Relaxed structures from a DFT study of a regular Ga-O bond near the interface of amorphous Al2O3 on amorphous InGaZnO4

They can include metastable forms and reference structures, such as a clean host or a free molecule. Learned potentials proposed many of the starting structures, and made any amorphous part.

A reaction's end (Al52Ga20H2In20O158Zn20), relaxed in r2SCAN:
272
Lattice="11 0 0 0 11 0 0 0 25.6374" pbc="T T T"
O 7.55 9.47 0.211
O 0.264 9.894 0.196
Ga 8.318 3.784 0.273
In 2.579 3.969 0.449
Zn 6.909 0.249 0.65
Zn 3.545 0.556 0.703
O 5.684 7.176 0.664
In 9.394 9.055 1.022
O 5.761 3.251 1.145
Ga 5.672 5.291 1.082
O 8.912 5.37 1.091
In 3.548 7.508 1.103
O 1.355 7.701 1.132
In 10.911 6.128 1.182
O 3.815 5.393 1.312
O 9.181 2.696 1.496
O 3.03 2.243 1.633
Zn 0.075 2.89 1.587
O 3.327 9.781 1.551
O 0.429 0.955 1.672
Zn 1.45 9.642 1.804
O 0.932 4.491 2.205
O 5.722 0.297 2.29
O 8.778 10.566 2.411
Ga 5.76 2.138 2.544
O 9.62 7.544 2.559
O 6.353 5.56 2.88
Ga 10.35 0.307 2.978
Zn 8.404 5.843 2.974
O 4.231 7.703 3.134
Ga 2.786 2.088 3.433
Zn 8.891 2.941 3.393
O 0.369 9.74 3.449
In 4.237 9.892 3.453
O 7.253 2.058 3.563
O 1.07 6.77 3.743
O 4.563 2.693 3.885
O 2.861 0.38 4.01
Zn 4.967 4.707 3.998
Ga 1.352 4.921 3.977
Ga 10.738 8.009 3.97
In 7.316 10.953 3.99
O 9.341 4.592 4.22
O 10.088 1.491 4.336
In 5.978 7.337 4.319
Zn 2.858 7.181 4.405
O 6.001 9.402 4.391
O 1.613 3.045 4.456
O 3.199 5.227 4.611
Zn 1.575 10.333 4.97
O 7.834 6.823 5.064
O 2.902 8.939 5.204
Ga 5.479 2.426 5.578
O 6.088 4.185 5.577
O 8.437 10.082 5.615
O 6.552 1.011 5.75
Zn 10.973 3.145 5.697
O 10.59 8.189 5.78
O 0.825 4.995 5.887
In 8.233 4.832 5.978
In 9.602 0.68 6.249
O 5.008 6.96 6.198
In 2.69 4.071 6.424
O 0.525 10.83 6.489
O 3.903 2.264 6.625
O 9.285 2.823 6.631
In 8.603 8.159 6.585
Zn 0.252 6.589 6.762
In 3.833 8.445 7.017
O 1.208 2.676 7.295
O 4.584 10.403 7.298
Zn 2.315 1.091 7.415
Zn 5.618 5.53 7.409
O 9.4 6.274 7.363
In 6.624 10.785 7.377
O 1.681 7.754 7.649
Ga 0.736 9.394 7.684
O 7.327 4.551 7.886
O 4.01 4.532 7.969
O 7.186 8.851 7.997
O 8.536 0.524 8.063
In 8.078 2.622 8.444
O 6.128 1.839 8.485
Ga 4.514 2.783 8.48
O 2.115 10.453 8.469
O 10.2 9.085 8.697
Zn 8.57 5.556 9.021
Ga 4.016 10.533 9.067
In 0.326 3.047 9.163
O 3.971 8.558 9.181
O 3.494 1.409 9.32
O 5.814 6.293 9.309
O 9.435 3.782 9.598
Zn 2.251 7.518 9.566
O 10.931 1.101 9.717
In 6.174 8.287 9.732
In 9.318 10.857 9.904
O 1.945 3.881 10.017
O 5.637 10.44 10.092
Ga 10.071 7.877 10.172
Zn 1.423 0.07 10.317
O 4.796 3.435 10.329
O 8.417 7.01 10.278
Ga 4.796 5.269 10.425
O 0.559 6.843 10.398
Zn 6.096 1.417 10.491
O 8.052 1.461 10.549
O 3.273 6.396 10.821
H 1.395 9.522 10.767
Ga 3.111 2.755 11.066
O 9.69 9.34 11.319
H 2.751 9.607 11.306
In 1.427 5.242 11.614
O 2.151 1.289 11.651
In 9.164 2.741 11.735
Zn 7.654 6.242 11.977
O 5.864 8.435 12.015
O 3.411 9.398 12.016
O 10.959 3.681 12.092
O 5.508 5.851 12.116
Ga 4.307 7.36 12.101
O 5.206 1.309 12.225
Zn 5.213 10.375 12.206
O 3.017 4.029 12.437
O 8.148 4.465 12.402
O 10.178 1.101 12.838
Ga 1.019 1.242 13.081
Ga 9.799 8.897 13.101
O 8.311 7.708 13.24
Zn 4.375 4.733 13.496
O 0.54 8.189 13.453
Ga 2.245 9.057 13.478
O 3.252 7.34 13.554
Ga 5.965 2.005 13.709
O 0.756 5.49 13.673
O 7.825 2.147 13.781
Ga 6.716 8.416 13.804
Al 0.028 3.923 13.856
O 6.303 10.189 14.037
O 1.524 10.72 13.994
O 5.931 3.797 14.101
Al 7.794 4.031 14.076
O 1.053 2.581 14.323
O 9.517 9.883 14.597
Al 0.662 6.877 14.675
In 9.338 1.006 14.811
O 9.518 3.834 14.817
O 7.497 5.556 15.039
O 5.75 7.589 15.229
O 3.123 9.195 15.176
O 5.341 1.415 15.39
O 4.16 5.666 15.351
Al 3.678 7.473 15.377
O 10.221 7.167 15.625
Al 1.974 10.417 15.742
Al 6.21 10.896 15.66
O 3.102 3.382 15.845
Al 5.864 5.643 15.834
O 1.998 6.739 15.777
Al 1.418 2.511 16.101
Al 2.499 5.025 16.134
Al 8.646 6.453 16.086
Al 9.859 8.924 16.059
O 7.852 0.246 16.228
O 2.274 0.999 16.328
O 10.562 1.851 16.415
Al 4.619 2.725 16.432
O 0.725 4.239 16.377
O 8.211 8.22 16.361
O 0.474 9.635 16.411
Al 9.875 3.551 16.667
O 5.762 4.071 16.808
O 5.543 9.727 16.787
Al 6.536 8.201 16.941
O 8.093 2.745 17.198
O 8.931 5.087 17.201
O 3.992 7.645 17.311
O 6.681 6.379 17.356
Al 7.309 4.242 17.637
O 2.731 10.14 17.698
Al 7.918 1.102 17.775
O 4.308 1.903 17.944
O 2.619 5.197 17.897
Al 4.207 9.299 17.854
O 1.545 2.522 18.117
Al 0.982 9.551 18.128
Al 2.643 1.036 18.176
Al 2.766 6.863 18.36
O 10.29 3.452 18.523
Al 1.145 4.297 18.511
O 6.498 0.501 18.648
O 1.391 7.915 18.576
O 10.195 9.055 18.59
Al 10.901 1.766 18.72
O 6.766 8.483 18.717
O 9.341 0.774 18.761
O 0.106 5.721 18.839
O 0.874 0.173 18.869
Al 7.211 6.76 19.142
Al 9.467 5.004 19.216
O 7.472 4.695 19.334
O 8.944 6.793 19.332
Al 10.698 7.395 19.274
Al 5.128 1.476 19.482
O 4.565 9.321 19.635
Al 9.483 10.267 19.675
Al 6.393 9.943 19.801
O 3.352 0.848 19.903
O 3.47 6.746 19.974
O 1.846 4.25 20.304
O 5.956 6.364 20.336
O 0.434 1.878 20.502
O 5.992 2.772 20.45
O 7.996 10.159 20.529
Al 0.972 0.164 20.756
Al 6.15 4.596 20.771
Al 4.858 7.738 20.763
O 2.06 9.722 20.846
O 5.583 0.321 20.887
O 9.78 4.678 20.946
Al 2.939 5.449 21.033
O 0.114 7.431 20.998
Al 3.756 10.423 20.963
O 10.441 10.338 21.107
Al 1.307 3.012 21.449
O 6.214 8.747 21.468
O 4.373 4.548 21.599
Al 6.597 1.634 21.819
Al 0.071 5.751 21.819
Al 1.665 8.141 21.773
O 3.626 8.265 22.015
O 8.257 2.321 22.247
O 1.849 6.266 22.161
Al 7.588 9.6 22.155
O 7.18 4.84 22.288
Al 8.857 4.175 22.378
O 2.689 2.432 22.469
O 1.008 0.409 22.569
O 0.478 3.992 22.631
O 3.87 10.922 22.757
Al 4.137 3.351 22.882
Al 10.602 10.205 22.891
O 6.982 0.084 23.026
O 9.053 9.056 23.008
O 5.607 2.391 23.113
O 9.783 5.918 23.086
Al 2.478 0.846 23.31
O 0.752 8.805 23.271
O 5.017 6.425 23.579
Al 4.131 7.891 23.643
Al 6.569 5.744 23.694
Al 9.267 7.434 23.761
Al 5.338 10.814 23.751
Al 8.69 1.709 23.874
O 9.985 0.521 24.181
O 9.317 3.533 24.178
O 7.565 7.149 24.19
Al 0.1 3.934 24.311
O 5.341 9.108 24.259
O 4.048 3.491 24.643
O 2.813 8.005 24.771
O 2.168 0.518 24.97
Al 5.704 2.66 25.001
Al 1.033 8.357 25.008
O 6.691 4.593 25.078
O 5.176 0.822 25.216
O 7.485 1.958 25.179
O 0.96 5.15 25.227
O 10.245 7.635 25.231
Al 6.54 8.203 25.203
O 0.624 2.567 25.282
Al 0.449 0.732 25.455

A reaction's end (Al52Ga20H2In20O158Zn20), relaxed in r2SCAN:
272
Lattice="11 0 0 0 11 0 0 0 25.6374" pbc="T T T"
O 7.579 9.482 0.221
O 0.283 9.917 0.241
Ga 8.302 3.757 0.315
In 2.574 3.95 0.493
Zn 6.946 0.252 0.677
Zn 3.554 0.541 0.68
O 5.712 7.19 0.663
Ga 5.695 5.302 1.077
O 8.969 5.334 1.098
In 3.581 7.514 1.079
O 1.393 7.719 1.134
In 9.415 9.088 1.054
O 5.848 3.227 1.173
In 10.95 6.144 1.173
O 3.84 5.388 1.311
O 3.082 2.203 1.64
O 9.087 2.666 1.607
Zn 10.991 2.892 1.641
O 3.347 9.811 1.592
O 0.409 0.969 1.742
Zn 1.47 9.641 1.843
O 0.931 4.472 2.182
O 5.824 0.284 2.345
O 9.646 7.545 2.538
O 8.8 10.598 2.464
Ga 5.804 2.115 2.571
O 6.394 5.552 2.865
Zn 8.448 5.813 2.96
Ga 10.372 0.301 3.091
O 4.296 7.697 3.09
Ga 2.846 2.025 3.437
Zn 8.859 2.877 3.511
O 0.404 9.726 3.497
In 4.279 9.878 3.486
O 1.051 6.717 3.71
O 7.168 2.084 3.816
O 4.599 2.681 3.886
Zn 4.989 4.691 3.976
Ga 1.335 4.872 3.974
Ga 10.735 7.981 3.978
In 7.384 10.918 4.131
O 2.911 0.358 4.153
O 9.357 4.552 4.258
Zn 2.874 7.118 4.275
In 6.035 7.317 4.287
O 1.632 3.003 4.362
O 10.105 1.466 4.489
O 6.035 9.383 4.454
O 3.204 5.186 4.562
O 7.93 6.889 4.999
Zn 1.605 10.192 5.034
O 2.957 8.833 5.13
Ga 5.719 2.422 5.502
O 6.178 4.229 5.524
O 8.766 10.063 5.487
Zn 0.123 2.949 5.662
O 10.65 8.123 5.78
O 6.595 0.894 5.939
O 0.846 4.906 5.898
In 8.278 4.979 5.967
O 5.059 6.823 6.118
In 2.789 4.047 6.381
In 9.766 0.551 6.497
O 4.144 2.336 6.578
In 8.657 8.232 6.588
Zn 0.28 6.529 6.742
O 0.816 10.748 6.717
In 3.881 8.293 6.933
O 9.708 2.644 7.019
Zn 2.751 0.933 7.079
O 1.49 2.523 7.176
O 4.166 10.4 7.284
Zn 5.644 5.397 7.373
O 9.397 6.3 7.392
O 1.733 7.672 7.61
In 6.362 10.82 7.666
O 7.416 4.431 7.795
O 7.042 8.806 7.805
Ga 0.807 9.292 7.884
O 3.99 4.516 8.024
O 8.429 0.418 8.15
In 8.08 2.557 8.521
O 6.07 1.884 8.647
Ga 4.41 2.726 8.552
O 10.126 9.064 8.654
In 0.233 3.067 8.791
Zn 8.521 5.51 9.029
O 4.195 8.324 9.037
O 3.339 1.18 9.088
Ga 3.885 10.226 9.189
O 5.916 6.111 9.265
O 1.986 9.799 9.279
O 10.924 1.124 9.509
O 9.432 3.816 9.647
Zn 2.255 7.597 9.565
In 6.303 8.143 9.665
O 5.694 10.389 9.804
Zn 1.653 0.589 10.043
O 1.675 3.924 10.003
In 9.345 10.93 10.008
Ga 9.952 7.903 10.147
O 8.299 7.041 10.229
Ga 4.684 5.291 10.338
O 4.525 3.428 10.38
O 0.481 6.969 10.408
Zn 6.104 1.266 10.554
O 8.057 1.519 10.586
O 3.195 6.416 10.76
Ga 2.866 3.035 11.192
O 9.556 9.334 11.322
H 1.225 9.863 11.306
In 1.188 5.346 11.608
H 0.601 10.119 11.624
O 2.182 1.419 11.674
In 9.197 2.843 11.729
O 3.396 9.346 11.837
O 5.428 5.921 12.018
Zn 7.515 6.262 11.976
Ga 4.219 7.505 11.979
O 5.904 8.472 11.958
O 5.223 1.209 12.235
O 10.959 3.682 12.26
O 8.115 4.521 12.396
Zn 5.012 10.316 12.383
O 2.828 4.257 12.537
O 10.14 1.048 12.744
Ga 0.965 1.263 13.034
Ga 9.759 8.906 13.123
O 8.291 7.698 13.26
Ga 2.293 9.117 13.34
Zn 4.354 4.885 13.436
O 0.532 8.285 13.435
O 3.254 7.35 13.514
Ga 5.935 2.021 13.685
O 0.578 5.62 13.651
O 7.792 2.168 13.758
Ga 6.684 8.422 13.773
O 1.569 10.765 13.926
O 5.872 3.825 14.015
Al 0.066 3.994 14.054
Al 7.752 4.048 14.057
O 6.256 10.179 14.065
O 0.996 2.512 14.336
O 9.484 9.925 14.607
Al 0.65 6.989 14.662
In 9.324 1.058 14.774
O 9.442 3.797 14.839
O 7.468 5.566 15.044
O 3.13 9.231 15.118
O 5.735 7.6 15.228
O 4.131 5.693 15.346
Al 3.655 7.505 15.33
O 5.324 1.441 15.376
O 10.215 7.24 15.635
Al 1.968 10.444 15.662
Al 6.195 10.922 15.668
O 3.08 3.402 15.835
Al 5.83 5.684 15.832
O 1.983 6.779 15.754
Al 8.648 6.489 16.045
Al 1.415 2.522 16.084
O 0.673 4.266 16.091
Al 2.459 5.05 16.088
Al 9.835 8.979 16.087
O 7.835 0.307 16.22
O 2.262 1.005 16.323
Al 4.603 2.754 16.412
O 8.186 8.242 16.363
O 0.48 9.674 16.375
O 10.542 1.87 16.471
Al 9.827 3.573 16.663
O 5.75 4.095 16.779
O 5.538 9.749 16.798
Al 6.514 8.214 16.937
O 8.08 2.805 17.236
O 8.932 5.144 17.195
O 3.97 7.663 17.301
O 6.648 6.387 17.372
Al 7.286 4.319 17.623
O 2.737 10.166 17.707
Al 7.903 1.149 17.772
O 4.304 1.937 17.934
O 2.53 5.213 17.862
Al 4.198 9.311 17.852
O 1.544 2.584 18.07
Al 0.993 9.589 18.086
Al 2.642 1.062 18.154
Al 2.737 6.879 18.337
O 10.32 3.514 18.499
O 10.184 9.097 18.548
O 6.491 0.534 18.649
Al 10.888 1.792 18.642
Al 1.157 4.309 18.638
O 1.377 7.953 18.568
O 6.747 8.5 18.718
O 0.872 0.209 18.837
O 9.325 0.814 18.759
O 0.121 5.751 18.889
Al 7.207 6.786 19.148
Al 9.461 5.048 19.212
O 7.472 4.739 19.334
O 8.944 6.836 19.334
Al 10.697 7.441 19.273
Al 5.125 1.516 19.475
O 4.556 9.349 19.639
Al 9.48 10.302 19.657
Al 6.386 9.971 19.793
O 3.341 0.896 19.897
O 3.461 6.746 19.952
O 1.876 4.25 20.349
O 5.953 6.39 20.352
O 0.445 1.921 20.453
O 5.995 2.804 20.459
O 7.995 10.175 20.517
Al 0.975 0.205 20.722
Al 4.848 7.766 20.746
Al 6.159 4.626 20.787
O 5.572 0.354 20.884
O 9.775 4.711 20.944
O 2.069 9.764 20.855
O 0.11 7.482 21.003
Al 3.76 10.477 20.951
Al 2.952 5.478 21.061
O 10.447 10.37 21.087
Al 1.299 3.005 21.48
O 6.204 8.778 21.468
O 4.381 4.576 21.637
Al 6.602 1.66 21.823
Al 0.06 5.787 21.813
Al 1.667 8.177 21.775
O 3.618 8.247 22.013
Al 7.593 9.616 22.143
O 1.829 6.285 22.162
O 8.27 2.342 22.255
O 7.193 4.857 22.303
Al 8.877 4.196 22.391
O 1.001 0.474 22.54
O 2.694 2.46 22.502
O 0.439 3.98 22.643
O 3.87 10.936 22.764
Al 4.146 3.373 22.917
Al 10.61 10.244 22.876
O 6.989 0.104 23.014
O 9.063 9.081 22.998
O 5.614 2.402 23.13
O 9.79 5.943 23.093
Al 2.472 0.859 23.311
O 0.769 8.86 23.279
O 5.03 6.439 23.613
Al 4.149 7.909 23.638
Al 6.585 5.76 23.711
Al 5.351 10.83 23.747
Al 9.283 7.465 23.767
Al 8.708 1.726 23.877
O 10.002 0.535 24.194
O 9.316 3.546 24.21
O 7.584 7.166 24.197
Al 0.101 3.943 24.336
O 5.363 9.124 24.256
O 4.062 3.481 24.686
O 2.833 8.049 24.77
O 2.151 0.539 24.971
Al 5.716 2.648 25.022
Al 1.049 8.396 25.015
O 6.699 4.609 25.099
O 5.199 0.814 25.232
O 7.505 1.954 25.184
O 0.996 5.157 25.219
O 10.27 7.666 25.234
Al 6.563 8.223 25.205
O 0.589 2.583 25.347
Al 0.445 0.749 25.507

A reaction's end (Al52Ga20H2In20O158Zn20), relaxed in r2SCAN:
272
Lattice="11 0 0 0 11 0 0 0 25.6374" pbc="T T T"
O 7.576 9.486 0.214
O 0.289 9.919 0.224
Ga 8.305 3.746 0.311
In 2.568 3.942 0.495
Zn 6.961 0.262 0.675
Zn 3.566 0.545 0.679
O 5.723 7.18 0.657
In 3.589 7.51 1.043
In 9.417 9.091 1.032
Ga 5.691 5.29 1.071
O 8.983 5.311 1.105
O 1.401 7.722 1.131
O 5.84 3.224 1.167
In 10.963 6.141 1.188
O 3.837 5.386 1.302
O 3.096 2.2 1.646
O 9.082 2.643 1.602
Zn 10.98 2.885 1.634
O 3.347 9.81 1.571
O 0.413 0.964 1.735
Zn 1.472 9.65 1.828
O 0.942 4.445 2.172
O 5.816 0.274 2.34
O 8.786 10.602 2.438
O 9.632 7.544 2.51
Ga 5.778 2.109 2.56
O 6.393 5.523 2.856
Zn 8.462 5.79 2.961
O 4.312 7.684 3.044
Ga 10.361 0.295 3.071
Ga 2.831 2.011 3.437
Zn 8.85 2.85 3.503
O 0.386 9.716 3.472
In 4.268 9.869 3.459
O 1.009 6.667 3.662
O 7.15 2.077 3.799
O 4.585 2.668 3.889
Ga 10.723 7.966 3.945
Zn 4.976 4.687 3.987
Ga 1.307 4.829 3.978
Zn 2.85 7.066 4.139
In 7.372 10.906 4.105
O 2.898 0.344 4.155
In 6.066 7.303 4.211
O 9.379 4.512 4.259
O 1.6 2.969 4.354
O 10.093 1.435 4.485
O 6.014 9.367 4.453
O 3.179 5.157 4.56
O 7.956 6.854 4.937
O 2.899 8.789 5.002
Zn 1.574 10.174 5.016
Ga 5.715 2.402 5.484
O 6.183 4.204 5.514
O 8.754 10.033 5.451
Zn 0.11 2.925 5.669
O 10.64 8.091 5.74
O 6.607 0.884 5.917
O 0.84 4.883 5.903
In 8.28 4.956 5.95
O 5.086 6.756 6.015
In 2.781 4.042 6.409
In 9.779 0.491 6.478
In 8.665 8.197 6.544
O 4.144 2.326 6.573
Zn 0.265 6.513 6.728
In 3.886 8.261 6.733
O 0.836 10.697 6.731
Zn 2.717 0.916 7.034
O 9.729 2.567 7.038
O 1.493 2.499 7.159
O 4.142 10.388 7.152
Zn 5.654 5.354 7.312
O 9.377 6.269 7.373
O 1.719 7.647 7.557
In 6.373 10.766 7.605
O 7.04 8.759 7.731
O 7.424 4.374 7.774
Ga 0.836 9.262 7.936
O 8.432 0.359 8.124
O 4.029 4.469 8.057
In 8.065 2.495 8.496
Ga 4.402 2.626 8.537
O 6.067 1.786 8.635
O 10.126 9.021 8.623
In 0.228 2.945 8.81
O 4.2 8.229 8.762
Zn 8.517 5.467 9.02
Ga 3.872 10.154 9.023
O 3.317 1.085 9.059
O 5.944 6.057 9.223
Zn 2.345 7.414 9.448
O 2.017 9.691 9.369
O 0.004 0.99 9.498
O 9.403 3.738 9.635
In 6.246 8.094 9.561
O 5.652 10.271 9.732
O 1.683 3.83 9.959
In 9.372 10.872 9.965
Ga 9.987 7.86 10.123
Zn 1.705 0.438 10.19
Ga 4.671 5.17 10.204
O 8.303 7.042 10.206
O 0.497 6.892 10.322
O 4.54 3.308 10.364
Zn 6.094 1.149 10.536
O 8.056 1.424 10.578
O 3.137 6.145 10.657
H 3.836 8.367 10.819
Ga 2.869 3.002 11.179
O 9.758 9.328 11.297
H 3.335 9.328 11.448
In 1.22 5.3 11.529
O 2.086 1.465 11.718
In 9.131 2.807 11.72
O 5.441 5.836 11.936
Ga 4.291 7.326 11.933
Zn 7.54 6.28 11.956
O 5.872 8.5 12.145
O 3.173 10.076 12.086
O 10.901 3.707 12.161
O 5.317 1.196 12.263
O 8.117 4.531 12.401
O 2.826 4.199 12.545
Zn 5.098 10.32 12.582
O 10.121 1.111 12.798
Ga 0.936 1.321 13.117
Ga 9.786 8.926 13.097
O 8.326 7.712 13.238
Zn 4.365 4.791 13.419
O 3.292 7.558 13.434
O 0.548 8.299 13.421
Ga 2.22 9.228 13.452
O 0.616 5.613 13.615
Ga 5.99 2.022 13.719
O 7.838 2.215 13.824
Ga 6.737 8.435 13.846
Al 10.985 4.023 13.901
O 5.895 3.825 14.022
Al 7.762 4.095 14.076
O 1.4 10.824 14.075
O 6.347 10.213 14.169
O 0.986 2.656 14.357
Al 0.646 6.982 14.625
O 9.468 9.919 14.587
In 9.333 1.041 14.817
O 9.472 3.945 14.852
O 7.439 5.615 15.045
O 3.086 9.29 15.172
O 4.136 5.741 15.273
Al 3.662 7.562 15.3
O 5.731 7.647 15.275
O 5.351 1.47 15.415
O 10.217 7.247 15.601
O 1.996 6.804 15.692
O 3.079 3.446 15.847
Al 1.924 10.488 15.775
Al 6.227 10.963 15.755
Al 5.812 5.737 15.854
Al 8.66 6.492 16.034
Al 1.39 2.58 16.117
Al 2.485 5.098 16.101
Al 9.823 8.982 16.058
O 7.879 0.304 16.287
O 2.254 1.07 16.354
O 10.525 1.917 16.427
Al 4.595 2.784 16.433
O 0.703 4.312 16.375
O 8.189 8.24 16.372
O 0.425 9.7 16.444
Al 9.833 3.615 16.681
O 5.728 4.14 16.782
O 5.535 9.781 16.845
Al 6.515 8.238 16.973
O 8.059 2.835 17.224
O 8.91 5.173 17.208
O 3.955 7.703 17.294
O 6.623 6.412 17.405
Al 7.27 4.348 17.632
O 2.698 10.199 17.71
Al 7.922 1.194 17.812
O 2.594 5.271 17.869
Al 4.169 9.348 17.859
O 4.294 1.97 17.957
O 1.525 2.59 18.132
Al 2.627 1.102 18.19
Al 0.953 9.606 18.153
Al 2.755 6.923 18.364
O 10.272 3.518 18.529
Al 1.131 4.368 18.503
O 1.376 7.969 18.591
O 10.181 9.111 18.638
O 6.494 0.57 18.66
O 6.766 8.525 18.745
O 9.332 0.857 18.807
Al 10.891 1.837 18.751
O 0.857 0.233 18.891
O 0.092 5.78 18.856
Al 9.453 5.058 19.236
Al 7.205 6.804 19.172
O 7.461 4.749 19.347
Al 10.682 7.45 19.304
O 8.934 6.842 19.382
Al 5.12 1.535 19.491
O 4.553 9.371 19.639
Al 9.477 10.337 19.7
Al 6.384 9.997 19.805
O 3.342 0.905 19.914
O 3.474 6.785 19.97
O 1.849 4.305 20.308
O 5.954 6.408 20.373
O 0.434 1.935 20.526
O 5.992 2.817 20.47
O 7.985 10.217 20.541
Al 0.967 0.217 20.774
Al 6.155 4.638 20.792
Al 4.856 7.788 20.757
O 5.571 0.368 20.895
O 2.058 9.772 20.863
O 9.787 4.713 20.961
Al 2.949 5.494 21.042
O 0.116 7.473 21.024
Al 3.754 10.479 20.969
O 10.433 10.396 21.133
Al 1.322 3.064 21.459
O 6.206 8.799 21.479
O 4.374 4.586 21.626
Al 6.602 1.671 21.827
Al 0.082 5.784 21.832
Al 1.67 8.182 21.785
O 3.628 8.294 22.015
O 1.857 6.306 22.172
Al 7.595 9.632 22.158
O 8.268 2.35 22.253
O 7.191 4.865 22.307
Al 8.872 4.205 22.395
O 2.698 2.473 22.485
O 1.01 0.454 22.585
O 0.484 4.02 22.653
O 3.874 10.955 22.776
Al 4.145 3.388 22.912
Al 10.609 10.243 22.909
O 6.992 0.118 23.03
O 9.058 9.083 23.016
O 5.615 2.419 23.131
O 9.797 5.939 23.106
Al 2.481 0.885 23.322
O 0.761 8.848 23.285
O 5.03 6.447 23.606
Al 4.153 7.919 23.631
Al 6.583 5.764 23.714
Al 9.287 7.462 23.77
Al 5.354 10.835 23.755
Al 8.707 1.729 23.872
O 9.994 0.539 24.209
O 9.324 3.547 24.202
O 7.587 7.165 24.198
Al 0.106 3.961 24.336
O 5.363 9.129 24.263
O 4.055 3.483 24.682
O 2.832 8.05 24.756
O 2.163 0.564 24.983
Al 5.714 2.655 25.016
Al 1.048 8.387 25.014
O 6.698 4.608 25.097
O 5.208 0.822 25.236
O 7.508 1.966 25.181
O 1 5.171 25.226
O 10.272 7.661 25.238
Al 6.566 8.223 25.202
O 0.592 2.594 25.342
Al 0.451 0.757 25.5
